Relaxed structures from a DFT study of interstitial H in amorphous In-Zn oxide (In:Zn = 2:1)

They can include metastable forms and reference structures, such as a clean host or a free molecule. Learned potentials proposed many of the starting structures, and made any amorphous part.

A periodic cell (HIn48O96Zn24, charge -1), relaxed in r2SCAN:
169
Lattice="13.0018 0 0 0 13.0018 0 0 0 13.0018" pbc="T T T"
O 6.896 12.952 0.048
O 3.902 3.943 0.098
O 6.739 5.217 0.097
O 4.407 11.41 0.159
In 8.787 4.756 0.268
O 4.635 7.407 0.316
Zn 2.658 2.537 0.569
Zn 12.62 3.945 0.73
In 2.239 11.707 0.675
O 7.784 2.877 0.953
O 2.213 6.165 1.029
In 5.686 3.412 1.147
Zn 0.309 6.711 1.222
O 9.853 12.306 1.214
Zn 5.983 6.469 1.346
O 4.483 1.608 1.408
In 2.952 8.184 1.48
O 0.114 0.678 1.723
O 11.111 3.165 1.731
O 12.015 10.507 1.677
In 10.809 1.154 1.788
Zn 9.939 10.294 1.831
In 7.862 12.507 1.868
O 4.69 9.508 1.994
O 9.375 5.162 2.231
O 12.916 5.179 2.24
Zn 4.773 11.413 2.17
O 4.936 5.011 2.509
O 1.003 8.139 2.485
O 2.238 3.013 2.589
O 7.023 7.467 2.58
O 3.111 12.361 2.615
In 2.816 5.108 2.707
O 10.311 8.527 2.737
O 8.797 1.16 2.845
Zn 12.535 12.118 2.795
In 8.459 3.287 3.036
O 6.167 12.325 3.124
Zn 0.557 1.94 3.202
In 12.269 9.063 3.17
In 3.431 1.39 3.29
O 6.401 2.972 3.289
In 11.254 4.564 3.327
O 3.557 7.278 3.262
In 8.947 6.953 3.4
O 8.834 11.145 3.446
In 5.386 8.29 3.609
O 11.401 0.476 3.8
O 0.293 10.846 4.017
Zn 6.215 1.276 4.097
In 5.885 4.758 4.393
O 7.907 5.055 4.422
In 2.249 11.665 4.408
O 1.652 0.776 4.474
O 9.941 3.227 4.527
O 12.727 3.239 4.463
In 1.906 7.848 4.481
O 2.919 9.716 4.546
In 9.459 12.897 4.459
O 10.576 6.005 4.737
O 2.318 5.608 4.761
O 4.536 1.616 4.987
O 8.665 8.21 5.034
O 12.837 8.298 5.076
Zn 9.331 9.962 5.118
In 6.444 11.482 5.121
O 5.588 6.81 5.177
O 7.426 0.434 5.291
O 5.794 9.438 5.353
In 0.901 4.457 5.677
O 4.405 11.866 5.713
In 11.372 2.228 5.758
O 10.947 10.924 5.839
In 9.243 4.674 6.024
Zn 11.44 7.178 6.003
In 12.947 10.281 6.069
O 9.902 0.854 6.265
O 5.094 4.407 6.289
In 7.117 7.819 6.289
O 8.094 10.995 6.258
In 3.897 9.886 6.387
In 3.996 6.191 6.464
O 2.787 7.923 6.493
O 1.519 11.663 6.451
Zn 4.445 0.617 6.644
In 1.438 0.784 6.605
O 1.686 2.905 6.688
O 0.011 5.972 6.801
O 10.976 3.89 7.048
In 7.952 1.08 7.221
O 8.01 6.032 7.163
O 12.422 0.95 7.267
O 8.058 3.209 7.416
In 10.876 12.333 7.388
O 10.574 7.642 7.64
O 0.244 9.156 7.764
O 5.994 0.427 7.894
In 6.388 4.728 7.94
In 1.236 7.342 7.875
O 3.014 1.018 8.036
O 2.683 5.485 8.044
O 7.721 8.746 8.078
O 5.276 6.88 8.216
Zn 8.047 10.779 8.153
O 4.593 10.161 8.321
In 2.765 3.325 8.402
O 9.004 12.535 8.357
In 12.03 5.045 8.477
O 4.917 3.445 8.906
In 8.892 6.991 8.917
O 11.543 11.102 8.905
In 11.594 8.868 9.03
Zn 5.41 11.817 9.021
Zn 12.524 1.915 9.064
O 0.401 3.648 9.234
In 6.108 8.794 9.42
In 9.01 3.576 9.455
O 2.379 8.101 9.49
In 5.777 1.71 9.604
O 10.25 5.325 9.555
O 12.706 6.82 9.596
O 10.677 2.135 9.7
O 7.504 5.011 9.675
In 3.708 6.495 9.664
Zn 3.207 9.875 9.825
O 6.947 10.863 9.799
Zn 9.52 0.584 9.857
O 7.836 1.78 9.851
In 0.161 11.465 10.138
O 2.213 11.451 10.076
In 2.624 0.541 10.179
O 0.462 0.65 10.272
O 4.717 0.058 10.425
O 2.761 2.721 10.426
O 10.136 8.123 10.37
O 7.407 7.582 10.616
O 4.619 8.97 10.831
O 12.893 9.42 10.762
O 4.816 5.501 11.016
Zn 1.083 4.027 11.087
O 2.096 5.768 11.132
In 1.051 7.602 11.129
Zn 4.359 3.604 11.183
Zn 6.69 5.854 11.23
In 11.129 6.366 11.318
O 8.941 12.815 11.47
Zn 11.034 2.892 11.585
Zn 7.527 11.479 11.613
O 9.142 3.411 11.686
O 5.77 2.229 11.777
O 12.033 4.548 11.887
In 8.739 8.489 12.013
In 7.889 1.709 12.134
O 12.386 11.799 12.1
Zn 10.515 12.253 12.392
O 2.535 0.572 12.506
In 0.262 0.833 12.516
H 1.924 9.695 12.544
In 4.834 0.415 12.633
O 11.199 1.273 12.616
Zn 3.534 5.829 12.596
O 9.463 6.58 12.563
O 2.222 8.768 12.553
O 0.912 2.874 12.747
O 12.496 7.523 12.672
In 12.095 9.702 12.72
O 7.237 9.864 12.66
In 5.222 9.4 12.784
O 10.03 9.919 12.806

A periodic cell (HIn48O96Zn24, charge -1), relaxed in HSE06:
169
Lattice="13.0018 0 0 0 13.0018 0 0 0 13.0018" pbc="T T T"
O 3.908 3.933 0.12
O 6.73 5.227 0.086
O 6.895 12.967 0.055
O 4.423 11.425 0.174
In 8.76 4.77 0.266
O 4.637 7.42 0.314
Zn 2.642 2.539 0.58
Zn 12.599 3.94 0.726
In 2.249 11.704 0.674
O 7.747 2.892 0.953
O 2.232 6.154 1.065
In 5.673 3.41 1.184
Zn 0.328 6.72 1.223
O 9.845 12.304 1.207
Zn 5.984 6.473 1.337
O 4.492 1.604 1.432
In 2.97 8.17 1.494
O 0.135 0.672 1.706
O 12.021 10.47 1.651
In 10.819 1.143 1.772
O 11.129 3.14 1.771
Zn 9.949 10.28 1.825
In 7.869 12.526 1.864
O 4.696 9.504 1.998
O 9.369 5.149 2.224
O 12.871 5.192 2.219
Zn 4.768 11.415 2.185
O 4.936 5.009 2.532
O 1.025 8.135 2.496
O 2.233 3.007 2.601
O 7.033 7.45 2.586
O 3.106 12.352 2.644
In 2.826 5.093 2.724
Zn 12.534 12.091 2.743
O 8.803 1.177 2.82
O 10.332 8.519 2.752
In 8.47 3.294 3.03
O 6.19 12.311 3.118
Zn 0.525 1.924 3.226
In 12.29 9.052 3.159
In 3.409 1.379 3.293
O 6.429 2.998 3.317
In 11.254 4.558 3.333
O 3.579 7.3 3.284
In 8.965 6.954 3.399
O 8.858 11.168 3.444
In 5.412 8.284 3.601
O 11.404 0.441 3.736
O 0.274 10.835 4.004
Zn 6.215 1.286 4.095
In 5.91 4.79 4.396
O 7.921 5.085 4.423
In 2.205 11.667 4.413
In 9.478 12.927 4.423
O 1.647 0.783 4.486
O 9.93 3.237 4.541
O 12.713 3.244 4.508
In 1.921 7.843 4.488
O 2.871 9.732 4.605
O 2.291 5.607 4.732
O 10.582 6 4.734
O 4.53 1.593 4.968
O 8.68 8.217 5.022
O 12.852 8.292 5.065
Zn 9.33 9.985 5.106
In 6.455 11.493 5.111
O 5.609 6.828 5.198
O 7.446 0.438 5.271
O 5.807 9.444 5.316
In 0.919 4.459 5.69
O 4.439 11.852 5.732
In 11.347 2.286 5.82
O 10.961 10.91 5.867
In 9.236 4.699 6.02
Zn 11.461 7.17 6.003
In 12.946 10.266 6.06
O 9.925 0.848 6.232
O 5.118 4.434 6.28
In 7.15 7.826 6.274
O 8.076 10.987 6.254
In 3.939 9.876 6.37
O 1.457 11.698 6.432
In 4.039 6.211 6.504
O 2.803 7.899 6.494
Zn 4.452 0.607 6.641
In 1.416 0.8 6.607
O 1.687 2.913 6.705
O 0.026 5.958 6.821
O 10.94 3.935 7.071
In 7.963 1.078 7.188
O 8.011 6.032 7.175
O 12.409 0.981 7.277
O 8.065 3.191 7.422
In 10.892 12.339 7.377
O 10.585 7.641 7.644
O 0.243 9.129 7.742
O 6.016 0.431 7.891
In 6.404 4.702 7.936
In 1.249 7.339 7.871
O 3.002 1.008 8.019
O 2.699 5.463 8.039
O 7.702 8.735 8.069
Zn 8.047 10.786 8.144
O 5.259 6.868 8.255
O 4.594 10.147 8.307
O 9.022 12.56 8.329
In 2.81 3.306 8.382
In 12.016 5.066 8.495
O 4.934 3.41 8.869
In 8.904 7.007 8.907
O 11.572 11.106 8.884
In 11.61 8.865 9.025
Zn 5.41 11.81 9.018
Zn 12.514 1.919 9.092
O 0.355 3.662 9.249
In 6.105 8.79 9.423
In 9.004 3.58 9.47
O 2.381 8.078 9.496
In 5.782 1.695 9.599
O 10.234 5.338 9.565
O 12.705 6.826 9.601
O 10.654 2.144 9.707
O 7.484 4.975 9.673
In 3.684 6.46 9.667
Zn 3.202 9.871 9.807
O 6.956 10.863 9.783
Zn 9.479 0.596 9.853
O 7.822 1.798 9.886
O 2.202 11.456 10.045
In 0.16 11.47 10.143
In 2.624 0.537 10.172
O 0.47 0.65 10.286
O 4.709 0.057 10.412
O 2.765 2.718 10.393
O 10.144 8.128 10.362
O 7.417 7.571 10.588
O 4.636 9.023 10.835
O 12.894 9.423 10.756
O 4.793 5.481 11.014
Zn 1.068 4.031 11.079
O 2.085 5.776 11.148
In 1.044 7.606 11.128
Zn 4.347 3.584 11.204
Zn 6.67 5.85 11.207
In 11.121 6.371 11.326
O 8.93 12.827 11.474
Zn 11.013 2.894 11.588
Zn 7.529 11.477 11.61
O 9.125 3.412 11.71
O 5.747 2.207 11.765
O 12.006 4.555 11.896
In 8.734 8.478 11.993
In 7.859 1.724 12.139
O 12.37 11.796 12.084
Zn 10.511 12.279 12.39
O 2.552 0.581 12.502
In 0.273 0.831 12.517
In 4.83 0.421 12.641
O 11.22 1.278 12.623
Zn 3.53 5.822 12.607
O 9.45 6.581 12.554
O 2.206 8.74 12.578
H 1.915 9.664 12.574
O 7.229 9.842 12.627
O 0.903 2.874 12.736
O 12.495 7.525 12.662
In 12.072 9.698 12.694
In 5.217 9.415 12.788
O 10.018 9.889 12.805

A periodic cell (HIn48O96Zn24, charge -1), relaxed in r2SCAN:
169
Lattice="13.0018 0 0 0 13.0018 0 0 0 13.0018" pbc="T T T"
O 1.637 9.23 0.018
O 3.919 4.032 0.11
O 6.77 5.295 0.093
O 4.466 11.403 0.111
O 6.846 12.966 0.051
In 8.806 4.771 0.25
O 4.545 7.453 0.327
Zn 2.659 2.732 0.718
Zn 12.595 3.884 0.705
O 7.73 2.915 0.943
In 5.67 3.464 1.149
O 2.188 6.208 1.05
Zn 5.965 6.525 1.328
Zn 0.277 6.684 1.264
O 9.766 12.252 1.268
O 4.359 1.686 1.38
In 2.843 8.274 1.484
O 11.003 3.121 1.619
O 0.068 0.757 1.809
In 10.802 1.094 1.786
O 12.031 10.59 1.763
Zn 9.986 10.336 1.859
In 7.768 12.498 1.895
O 4.654 9.527 1.959
Zn 4.566 11.439 2.12
O 12.862 5.106 2.197
O 9.347 5.172 2.226
O 4.959 5.078 2.505
O 7.009 7.519 2.569
O 0.909 8.06 2.597
O 2.256 3.108 2.693
In 2.854 5.216 2.748
O 10.295 8.568 2.689
O 3.018 12.378 2.682
O 8.759 1.161 2.806
Zn 12.603 12.184 2.908
In 8.42 3.28 3.015
O 6.049 12.344 3.096
Zn 0.568 2.017 3.228
In 12.243 9.105 3.243
In 3.368 1.357 3.295
O 6.357 2.983 3.278
In 11.2 4.537 3.277
O 3.508 7.339 3.25
In 8.932 6.978 3.385
O 8.724 11.162 3.502
In 5.348 8.33 3.586
O 11.338 0.481 3.837
Zn 6.138 1.287 4.086
O 0.3 10.859 4.092
In 5.879 4.773 4.395
O 7.901 5.062 4.42
O 1.577 0.817 4.509
O 9.915 3.217 4.497
O 12.684 3.274 4.453
In 1.884 7.87 4.544
In 2.261 11.684 4.468
In 9.388 12.924 4.46
O 2.916 9.721 4.588
O 10.578 6.009 4.702
O 2.329 5.65 4.804
O 4.476 1.624 4.991
O 8.685 8.214 5.042
O 5.568 6.824 5.142
O 12.81 8.336 5.144
In 6.433 11.489 5.066
Zn 9.298 9.986 5.17
O 7.378 0.476 5.267
O 5.809 9.44 5.349
In 0.883 4.475 5.646
In 11.349 2.218 5.733
O 4.417 11.862 5.761
O 10.938 10.899 5.902
In 9.249 4.672 6.01
Zn 11.447 7.155 5.993
In 12.954 10.303 6.135
O 9.871 0.86 6.267
O 5.106 4.417 6.291
In 7.116 7.782 6.272
O 8.071 11.07 6.256
In 3.93 9.877 6.407
In 4.011 6.203 6.484
O 2.804 7.943 6.548
O 1.51 11.712 6.507
Zn 4.443 0.632 6.648
In 1.419 0.841 6.617
O 1.691 2.963 6.694
O 0.047 5.987 6.808
O 10.99 3.901 7.018
In 7.932 1.084 7.206
O 8.043 6.024 7.168
O 12.396 0.978 7.257
O 8.072 3.2 7.435
In 10.866 12.36 7.398
O 10.648 7.581 7.666
O 0.296 9.179 7.821
O 5.994 0.447 7.899
In 6.407 4.721 7.949
In 1.261 7.33 7.944
O 3.01 1.068 8.024
O 7.833 8.772 8.011
O 2.744 5.563 8.125
O 5.373 6.875 8.144
Zn 8.066 10.805 8.14
In 2.759 3.409 8.412
O 4.633 10.155 8.351
O 8.991 12.552 8.367
In 12.042 5.058 8.459
O 4.914 3.448 8.893
In 8.965 6.965 8.909
O 11.518 11.132 8.941
Zn 5.427 11.84 9.01
Zn 12.524 1.928 9.071
In 11.637 8.859 9.055
O 0.414 3.659 9.222
In 6.268 8.763 9.359
In 9.031 3.55 9.492
In 5.771 1.729 9.613
O 10.279 5.29 9.572
O 12.756 6.799 9.633
O 2.369 8.137 9.561
O 10.674 2.093 9.716
O 7.516 4.965 9.697
In 3.84 6.634 9.713
Zn 3.347 9.8 9.819
O 6.945 10.854 9.8
Zn 9.496 0.562 9.887
O 7.822 1.78 9.906
In 2.611 0.612 10.106
O 2.264 11.446 10.089
In 0.179 11.473 10.096
O 0.444 0.626 10.231
O 4.713 0.071 10.404
O 2.74 2.774 10.436
O 10.213 8.084 10.364
O 7.568 7.564 10.579
O 4.793 8.487 10.703
O 12.886 9.445 10.756
O 4.853 5.484 11.015
Zn 1.081 4.058 11.093
Zn 4.348 3.632 11.187
O 2.098 5.831 11.179
Zn 6.718 5.9 11.212
In 1.079 7.68 11.207
In 11.199 6.301 11.32
O 8.911 12.805 11.499
Zn 11.057 2.698 11.638
H 3.482 9.855 11.59
Zn 7.466 11.503 11.615
O 9.204 3.349 11.739
O 5.725 2.244 11.797
O 12.06 4.411 11.851
In 8.902 8.533 11.982
In 7.839 1.715 12.153
O 2.566 0.343 12.325
O 0.257 11.659 12.294
In 2.42 11.166 12.352
Zn 10.4 12.075 12.454
In 0.423 0.763 12.649
O 11.299 0.963 12.575
Zn 3.519 5.882 12.594
O 9.548 6.597 12.584
O 7.301 9.82 12.608
In 4.762 0.454 12.658
O 12.502 7.45 12.67
In 5.261 9.345 12.702
O 10.289 10.055 12.668
O 0.98 2.822 12.799
In 12.416 9.691 12.869

A periodic cell (HIn48O96Zn24, charge -1), relaxed in HSE06:
169
Lattice="13.0018 0 0 0 13.0018 0 0 0 13.0018" pbc="T T T"
O 1.655 9.225 0.01
O 3.928 4.027 0.129
O 6.77 5.313 0.077
O 4.456 11.418 0.126
O 6.841 12.977 0.06
In 8.783 4.792 0.245
O 4.543 7.463 0.326
Zn 2.642 2.754 0.744
Zn 12.576 3.88 0.705
O 7.691 2.932 0.94
O 2.204 6.2 1.084
In 5.654 3.459 1.186
Zn 5.968 6.529 1.317
Zn 0.292 6.688 1.27
O 9.757 12.253 1.262
O 4.354 1.683 1.398
In 2.85 8.268 1.486
O 11.011 3.099 1.652
O 12.041 10.56 1.741
O 0.092 0.751 1.8
In 10.816 1.081 1.766
Zn 10 10.331 1.859
In 7.774 12.515 1.892
O 4.648 9.523 1.961
Zn 4.563 11.438 2.135
O 12.82 5.117 2.184
O 9.341 5.162 2.218
O 4.961 5.077 2.526
O 7.015 7.507 2.573
O 0.928 8.067 2.601
O 2.253 3.114 2.713
O 10.317 8.562 2.705
O 3.03 12.376 2.74
O 8.759 1.176 2.782
In 2.869 5.221 2.769
Zn 12.601 12.162 2.874
In 8.433 3.284 3.001
O 6.075 12.327 3.094
In 12.261 9.097 3.234
In 3.349 1.359 3.309
Zn 0.542 2.003 3.256
O 6.385 3.007 3.3
In 11.195 4.532 3.283
O 3.52 7.358 3.264
In 8.946 6.98 3.385
O 8.763 11.181 3.495
In 5.367 8.325 3.573
O 11.334 0.451 3.776
Zn 6.146 1.301 4.089
O 0.285 10.85 4.086
In 5.908 4.803 4.397
O 7.916 5.094 4.419
In 9.401 12.952 4.425
O 1.576 0.831 4.531
O 9.903 3.228 4.507
O 12.671 3.278 4.494
In 1.896 7.871 4.548
In 2.226 11.691 4.493
O 2.868 9.738 4.647
O 10.581 6.003 4.7
O 2.311 5.653 4.79
O 4.479 1.604 4.98
O 8.69 8.221 5.03
O 12.825 8.327 5.13
In 6.426 11.503 5.066
O 5.582 6.841 5.156
Zn 9.29 10.007 5.155
O 7.397 0.478 5.252
O 5.811 9.447 5.31
In 0.9 4.473 5.656
In 11.322 2.273 5.789
O 4.436 11.85 5.789
O 10.948 10.885 5.931
In 9.241 4.695 6.006
Zn 11.469 7.145 5.993
In 12.95 10.285 6.13
O 9.89 0.853 6.235
O 8.046 11.065 6.247
O 5.131 4.438 6.277
In 7.14 7.781 6.256
In 3.966 9.859 6.394
In 4.04 6.209 6.508
O 2.822 7.918 6.548
O 1.443 11.744 6.5
In 1.394 0.858 6.628
Zn 4.444 0.629 6.653
O 1.692 2.973 6.719
O 0.056 5.966 6.826
O 10.954 3.941 7.038
In 7.944 1.083 7.177
O 8.045 6.024 7.182
O 12.379 1.011 7.264
O 8.078 3.183 7.44
In 10.884 12.365 7.386
O 10.659 7.59 7.665
O 0.296 9.144 7.797
O 6.016 0.453 7.894
In 6.412 4.705 7.948
In 1.275 7.316 7.938
O 2.992 1.052 8.016
O 7.815 8.765 7.995
O 2.757 5.554 8.129
Zn 8.065 10.815 8.126
O 5.369 6.849 8.161
O 4.635 10.142 8.337
O 9.011 12.572 8.341
In 2.783 3.405 8.412
In 12.03 5.068 8.476
O 4.919 3.415 8.859
In 8.986 6.987 8.892
O 11.557 11.138 8.92
Zn 5.425 11.837 8.997
Zn 12.511 1.929 9.097
In 11.657 8.856 9.05
O 0.378 3.668 9.238
In 6.278 8.76 9.359
In 9.022 3.554 9.506
In 5.773 1.719 9.607
O 10.261 5.304 9.578
O 12.75 6.798 9.637
O 2.364 8.116 9.563
O 10.652 2.103 9.728
O 7.484 4.913 9.7
In 3.843 6.633 9.714
Zn 3.343 9.783 9.797
O 6.948 10.851 9.779
Zn 9.458 0.572 9.885
O 7.808 1.792 9.938
In 2.615 0.606 10.1
O 2.266 11.432 10.095
In 0.189 11.474 10.1
O 0.457 0.616 10.226
O 4.707 0.07 10.386
O 2.74 2.769 10.416
O 10.224 8.095 10.354
O 7.589 7.549 10.543
O 4.802 8.475 10.685
O 12.892 9.445 10.749
O 4.83 5.471 11.008
Zn 1.065 4.066 11.093
Zn 4.337 3.618 11.204
O 2.085 5.84 11.203
Zn 6.702 5.895 11.187
In 1.071 7.675 11.201
In 11.193 6.307 11.325
O 8.897 12.808 11.501
Zn 11.034 2.699 11.647
H 3.532 9.858 11.614
Zn 7.459 11.5 11.609
O 5.699 2.22 11.785
O 9.186 3.351 11.765
O 12.036 4.42 11.861
In 8.904 8.529 11.959
In 7.808 1.73 12.159
O 2.569 0.333 12.31
In 2.429 11.158 12.338
O 0.273 11.653 12.287
Zn 10.38 12.069 12.452
O 11.317 0.959 12.577
Zn 3.516 5.876 12.602
O 9.544 6.606 12.575
O 7.28 9.794 12.563
In 4.752 0.457 12.666
In 0.435 0.757 12.65
O 12.509 7.455 12.666
In 5.241 9.35 12.694
O 10.29 10.041 12.658
O 0.972 2.817 12.796
In 12.423 9.687 12.851

A periodic cell (HIn48O96Zn24, charge -1), relaxed in r2SCAN:
169
Lattice="13.0018 0 0 0 13.0018 0 0 0 13.0018" pbc="T T T"
O 3.921 4.033 0.129
O 6.717 5.218 0.112
O 6.794 12.927 0.097
In 8.746 4.779 0.289
O 4.623 7.437 0.3
Zn 2.64 2.714 0.661
Zn 12.729 3.943 0.78
O 7.681 2.832 1.013
O 2.18 6.232 0.994
In 5.638 3.403 1.211
Zn 0.271 6.773 1.225
O 9.822 12.104 1.339
O 4.28 1.634 1.379
Zn 5.97 6.474 1.361
In 2.888 8.28 1.381
O 12.285 10.494 1.533
O 0.186 0.606 1.667
Zn 10.014 10.214 1.669
In 10.961 0.89 1.834
O 4.691 9.561 1.926
In 7.766 12.548 1.958
O 11.679 2.83 2.051
Zn 4.461 11.47 2.072
O 9.464 4.938 2.217
O 12.864 5.25 2.233
Zn 0.572 11.847 2.229
O 4.949 5.039 2.528
O 0.979 8.181 2.501
O 2.739 12.255 2.534
O 2.159 3.127 2.622
O 7.067 7.481 2.578
O 10.336 8.574 2.593
In 2.828 5.215 2.699
O 8.995 1.096 2.837
O 5.887 12.436 3.021
Zn 0.377 2.092 3.146
In 8.447 3.159 3.08
In 3.209 1.34 3.231
O 3.539 7.349 3.162
In 12.267 9.188 3.168
O 6.379 2.945 3.36
In 11.279 4.493 3.36
In 8.99 7.005 3.436
In 5.37 8.32 3.537
O 8.372 11.262 3.542
O 11.449 0.462 3.975
O 0.33 10.969 3.971
Zn 6.02 1.222 4.119
H 12.089 12.752 4.156
O 1.491 0.818 4.433
In 5.904 4.776 4.407
O 7.92 5.134 4.371
In 1.908 7.902 4.458
O 2.969 9.726 4.518
In 2.361 11.71 4.546
O 9.905 3.217 4.59
O 12.681 3.31 4.632
O 10.573 6.029 4.647
In 9.478 12.679 4.617
O 2.35 5.7 4.748
O 4.325 1.549 4.941
In 6.62 11.421 4.936
O 5.564 6.838 5.14
O 12.795 8.403 5.06
O 7.39 0.473 5.228
O 8.845 8.247 5.177
O 5.891 9.423 5.268
O 4.44 11.826 5.649
In 0.972 4.507 5.688
O 10.974 11.173 5.693
In 11.294 2.266 5.905
Zn 11.483 7.156 5.924
In 9.223 4.724 6.006
In 12.926 10.404 6.029
Zn 9.53 9.806 6.062
In 7.143 7.79 6.243
O 9.935 0.754 6.346
O 5.083 4.426 6.289
In 4.042 9.841 6.319
O 8.063 11.083 6.412
In 4.003 6.23 6.469
O 2.791 7.979 6.488
O 1.494 11.756 6.491
Zn 4.455 0.551 6.616
In 1.413 0.909 6.559
O 1.857 2.979 6.625
O 0.058 6.035 6.73
O 10.831 3.939 7.141
O 7.934 5.973 7.135
In 7.969 0.994 7.182
O 12.463 1.117 7.29
O 8.016 3.14 7.49
O 10.656 7.108 7.675
O 0.117 9.226 7.718
In 10.931 12.211 7.665
In 1.202 7.434 7.845
O 5.996 0.442 7.885
In 6.402 4.653 7.936
O 3.024 1.031 7.99
O 2.676 5.528 8.018
O 7.704 8.598 8.093
O 10.202 10.139 8.052
O 5.236 6.912 8.236
O 4.679 10.167 8.267
In 2.833 3.386 8.364
In 11.911 5.23 8.415
Zn 8.301 10.687 8.353
O 8.999 12.63 8.492
O 4.946 3.441 8.928
In 11.454 8.711 8.944
In 8.81 6.851 8.971
Zn 5.551 11.815 8.976
Zn 12.525 2.038 9.073
O 0.325 3.805 9.19
In 6.106 8.763 9.422
In 9.024 3.548 9.497
O 2.381 8.162 9.453
In 5.789 1.693 9.611
In 3.67 6.5 9.647
O 12.753 6.886 9.572
Zn 3.274 9.884 9.629
O 7.528 5.058 9.685
O 10.246 5.258 9.727
O 10.691 2.153 9.803
In 0.025 11.585 9.826
O 6.985 10.809 9.859
Zn 9.51 0.642 9.974
O 7.806 1.831 10.009
In 2.631 0.623 10.058
O 2.201 11.405 10.091
O 0.498 0.758 10.245
O 4.716 0.029 10.375
O 2.739 2.811 10.383
O 10.089 7.969 10.373
O 12.76 9.514 10.548
O 7.345 7.616 10.733
O 4.6 9.047 10.844
Zn 1.05 4.085 11.017
O 4.789 5.509 11.001
O 2.074 5.872 11.125
In 1.062 7.743 11.087
Zn 4.34 3.615 11.207
Zn 6.649 5.87 11.251
In 11.126 6.3 11.407
Zn 7.473 11.508 11.646
O 8.885 12.85 11.574
Zn 11.033 2.778 11.684
O 5.674 2.211 11.813
O 9.165 3.365 11.815
O 12.008 4.465 12.009
In 8.818 8.523 11.991
O 0.195 11.693 12.133
In 7.8 1.715 12.204
In 2.326 11.214 12.234
O 2.565 0.375 12.269
In 0.391 0.83 12.493
Zn 10.389 12.112 12.473
In 4.734 0.405 12.629
O 11.252 1.016 12.629
Zn 3.511 5.884 12.572
O 12.525 7.518 12.597
In 12.355 9.713 12.616
O 10.252 10.063 12.573
O 0.993 2.877 12.71
O 9.491 6.641 12.705
O 1.871 9.201 12.703
In 5.354 9.37 12.782
O 7.368 9.884 12.75
O 4.31 11.312 12.983
